Relaxed surfaces of GeCoFe6 (R-3m)

Miller indices refer to the conventional cell with roughly a = 4.1 Å, c = 19.9 Å. A slab's termination, or an adsorbate's site, needn't be the most stable one. Unless it was free, the lattice is the bulk crystal's, which may come from another functional.

A (0001) slab (4 Co, 24 Fe and 4 Ge atoms, net moment 72.5 μB), relaxed in r2SCAN:
32
Lattice="4.0511 0 0 0 7.0166 0 0 0 27.4434" pbc="T T F"
Ge 0 0.002 7.229
Fe 2.026 1.278 7.922
Fe 0 4.593 8.03
Fe 2.026 5.923 8.656
Fe 0 2.264 8.771
Fe 2.026 3.532 9.458
Fe 0 7.009 9.685
Co 2.026 1.183 10.398
Co 0 4.669 10.389
Fe 0 2.355 11.184
Fe 2.026 5.842 11.173
Fe 2.026 3.521 12.082
Fe 0 7.01 12.122
Fe 2.026 1.174 12.813
Fe 0 4.675 12.846
Ge 0 2.336 13.718
Ge 2.026 5.85 13.725
Fe 2.026 3.512 14.597
Fe 0 7.012 14.631
Fe 2.026 1.176 15.321
Fe 0 4.666 15.361
Fe 0 2.344 16.27
Fe 2.026 5.831 16.26
Co 0 7.003 17.046
Co 2.026 3.517 17.055
Fe 2.026 1.178 17.758
Fe 0 4.654 17.985
Fe 2.026 5.923 18.672
Fe 0 2.263 18.788
Fe 2.026 3.593 19.414
Fe 0 6.908 19.521
Ge 2.026 1.167 20.215

A (0001) slab (2 Co, 12 Fe and 2 Ge atoms, net moment 35.8 μB), relaxed in r2SCAN with the first 6 atoms held:
16
Lattice="4.0511 0 0 -2.0255 3.5083 0 0 0 26.5406" pbc="T T F"
Fe 0 2.339 11.171
Fe 0 0 12.103
Fe 2.026 1.169 12.819
Ge 0 2.339 13.722
Fe 0 0 14.625
Fe 2.026 1.169 15.34
Ge 0 0 7.158
Fe 2.026 1.169 7.925
Fe 0 2.339 8.625
Fe 0 0 9.651
Co 2.026 1.169 10.38
Fe 0 2.339 16.256
Co 0 0 17.026
Fe 2.026 1.169 17.925
Fe 0 2.339 18.622
Fe 0 0 19.35

A (01-18) slab (6 Co, 36 Fe and 6 Ge atoms, net moment 108.6 μB), relaxed in r2SCAN:
48
Lattice="4.0511 0 0 0 11.4791 0 0 0 24.4209" pbc="T T F"
Ge 2.026 8.686 6.978
Fe 2.026 0.023 7.111
Fe 0 4.259 7.08
Fe 0 7.253 7.056
Fe 0 1.502 7.187
Fe 2.026 5.826 7.215
Fe 0 10.146 7.227
Co 2.026 2.882 7.259
Fe 2.026 1.44 9.117
Fe 2.026 4.349 9.108
Ge 0 5.829 9.148
Fe 0 8.628 9.138
Co 0 0.045 9.178
Fe 0 2.951 9.198
Fe 2.026 7.291 9.188
Fe 2.026 10.114 9.191
Fe 0 1.47 11.149
Fe 2.026 0.091 11.237
Ge 2.026 2.939 11.188
Fe 0 4.424 11.238
Fe 2.026 5.796 11.158
Fe 0 7.282 11.242
Co 2.026 8.683 11.192
Fe 0 10.077 11.161
Ge 0 0.088 13.233
Fe 0 2.936 13.184
Co 0 5.823 13.228
Fe 2.026 7.224 13.179
Fe 2.026 10.082 13.183
Fe 2.026 1.557 13.272
Fe 2.026 4.43 13.26
Fe 0 8.711 13.263
Fe 2.026 0.076 15.223
Co 2.026 2.983 15.243
Fe 0 4.393 15.23
Fe 0 7.216 15.233
Fe 0 1.588 15.304
Fe 2.026 5.878 15.283
Ge 2.026 8.678 15.273
Fe 0 10.157 15.313
Co 0 0.145 17.162
Fe 2.026 1.525 17.234
Fe 2.026 4.36 17.194
Fe 0 8.681 17.206
Fe 0 3.004 17.31
Fe 2.026 10.248 17.341
Ge 0 5.821 17.443
Fe 2.026 7.253 17.365

A (11-20) slab (6 Co, 36 Fe and 6 Ge atoms, net moment 109.1 μB), relaxed in r2SCAN:
48
Lattice="7.0166 0 0 2.3389 6.6517 0 0 0 24.2676" pbc="T T F"
Ge 0 0 6.881
Fe 4.712 0.947 7.026
Fe 4.643 5.704 7.026
Fe 2.322 1.597 7.102
Fe 6.994 2.57 7.124
Fe 2.361 4.082 7.124
Fe 7.034 5.054 7.102
Co 4.678 3.326 7.219
Ge 3.508 0 9.074
Fe 1.159 0.878 9.062
Fe 5.845 1.617 9.108
Fe 3.491 2.532 9.096
Co 1.169 3.326 9.115
Fe 5.865 4.12 9.096
Fe 3.51 5.035 9.108
Fe 8.196 5.773 9.062
Ge 0 0 11.101
Fe 4.674 0.897 11.122
Fe 2.331 1.619 11.122
Fe 7.013 2.548 11.133
Co 4.678 3.326 11.124
Fe 2.342 4.103 11.133
Fe 7.025 5.032 11.122
Fe 4.682 5.754 11.122
Fe 1.165 0.897 13.145
Fe 5.839 1.619 13.145
Fe 3.505 2.548 13.135
Co 1.169 3.326 13.144
Fe 5.85 4.103 13.135
Fe 3.516 5.032 13.145
Fe 8.19 5.754 13.145
Ge 3.508 0 13.166
Ge 0 0 15.194
Fe 4.668 0.878 15.205
Fe 2.337 1.617 15.16
Fe 6.999 2.532 15.172
Co 4.678 3.326 15.153
Fe 2.356 4.12 15.172
Fe 7.019 5.035 15.16
Fe 4.688 5.773 15.205
Co 1.169 3.326 17.048
Fe 3.486 2.57 17.143
Fe 5.87 4.082 17.143
Fe 1.204 0.947 17.241
Fe 5.83 1.597 17.166
Fe 3.526 5.054 17.166
Fe 8.152 5.704 17.241
Ge 3.508 0 17.386

A (01-15) slab (8 Co, 48 Fe and 8 Ge atoms, net moment 146.2 μB), relaxed in r2SCAN:
64
Lattice="4.0511 0 0 0 17.7127 0 0 0 24.6799" pbc="T T F"
Co 0 7.282 7.321
Fe 2.026 5.972 7.549
Fe 0 14.978 7.598
Fe 2.026 13.491 7.723
Fe 0 4.6 7.827
Fe 0 12.238 8.136
Fe 2.026 3.312 8.179
Ge 2.026 10.78 8.205
Ge 0 1.877 8.289
Fe 2.026 0.494 8.608
Fe 0 9.41 8.575
Fe 2.026 8.012 8.992
Fe 0 16.918 9.135
Fe 2.026 15.453 9.202
Fe 0 6.485 9.412
Co 0 14.054 9.719
Co 2.026 5.116 9.782
Fe 2.026 12.686 10.036
Fe 0 3.763 10.127
Fe 0 11.217 10.326
Fe 2.026 2.304 10.388
Fe 2.026 9.896 10.637
Fe 0 1.035 10.765
Ge 0 8.467 11.002
Ge 2.026 17.298 11.007
Fe 2.026 6.999 11.299
Fe 0 15.874 11.319
Fe 2.026 14.556 11.679
Fe 0 5.668 11.775
Fe 2.026 4.189 12.027
Fe 0 13.089 11.956
Co 2.026 11.729 12.289
Co 0 2.849 12.391
Fe 2.026 1.49 12.724
Fe 0 10.39 12.653
Fe 2.026 8.911 12.905
Fe 0 0.023 13.001
Fe 0 7.58 13.381
Fe 2.026 16.417 13.361
Ge 2.026 6.111 13.678
Ge 0 14.994 13.673
Fe 2.026 13.543 13.915
Fe 0 4.683 14.043
Fe 0 12.274 14.292
Fe 2.026 3.361 14.354
Fe 0 1.893 14.644
Fe 2.026 10.816 14.552
Co 0 9.463 14.898
Co 2.026 0.525 14.961
Fe 2.026 8.094 15.268
Fe 2.026 15.373 15.545
Fe 0 16.838 15.478
Fe 0 6.567 15.688
Fe 2.026 5.169 16.105
Fe 0 14.084 16.072
Ge 2.026 12.701 16.391
Fe 2.026 2.34 16.544
Ge 0 3.799 16.475
Fe 0 11.266 16.501
Fe 2.026 9.979 16.853
Fe 0 1.088 16.956
Fe 0 8.606 17.131
Fe 2.026 17.314 17.082
Co 2.026 7.297 17.359
